Relaxed point defects in MgS (F-43m)

Each is one defect in a periodic cell, named by the atoms that it adds and removes. Nearby atoms may have rearranged, and its site needn't be the most stable one. Unless it was free, the lattice is the bulk crystal's, which may come from another functional.

One Mg vacancy (Mg31S32, net moment 2 μB), relaxed in r2SCAN:
63
Lattice="0 11.3242 0 -11.3242 0 0 -11.3242 11.3242 11.3242" pbc="T T T"
Mg -5.662 0 0
Mg -2.829 2.829 0.024
Mg -5.662 5.662 0
Mg 0 5.662 0
Mg -8.496 8.496 0.024
S -4.258 1.42 1.42
S -7.08 4.244 1.413
S -1.42 4.258 1.42
S -9.904 7.066 1.42
S -4.244 7.08 1.413
S -7.066 9.904 1.42
S -9.86 1.464 1.464
S -1.464 9.86 1.464
Mg -11.348 2.829 2.829
Mg -5.667 2.833 2.833
Mg -8.491 5.657 2.833
Mg -2.833 5.667 2.833
Mg -11.3 8.496 2.829
Mg -5.657 8.491 2.833
Mg -8.496 11.3 2.829
Mg -2.829 11.348 2.829
S -9.911 4.244 4.244
S -4.247 4.247 4.247
S -12.737 7.08 4.244
S -7.077 7.077 4.247
S -4.244 9.911 4.244
S -7.08 12.737 4.244
S -9.904 9.904 4.258
S -12.744 12.744 4.258
Mg -11.324 5.662 5.662
Mg -5.662 5.662 5.662
Mg -14.157 8.491 5.657
Mg -8.491 8.491 5.667
Mg -11.324 11.324 5.662
Mg -5.662 11.324 5.662
Mg -14.157 14.157 5.667
Mg -8.491 14.157 5.657
S -15.572 7.077 7.077
S -9.911 7.08 7.08
S -12.744 9.904 7.066
S -7.08 9.911 7.08
S -15.569 12.737 7.08
S -9.904 12.744 7.066
S -12.737 15.569 7.08
S -7.077 15.572 7.077
Mg -16.992 8.491 8.491
Mg -11.348 8.496 8.496
Mg -14.153 11.3 8.496
Mg -8.496 11.348 8.496
Mg -16.981 14.157 8.491
Mg -11.3 14.153 8.496
Mg -14.157 16.981 8.491
Mg -8.491 16.992 8.491
S -15.582 9.904 9.904
S -9.86 9.86 9.86
S -18.39 12.744 9.904
S -12.789 12.789 9.86
S -15.569 15.569 9.911
S -9.904 15.582 9.904
S -18.404 18.404 9.911
S -12.744 18.39 9.904
Mg -19.82 14.153 11.3
Mg -14.153 19.82 11.3
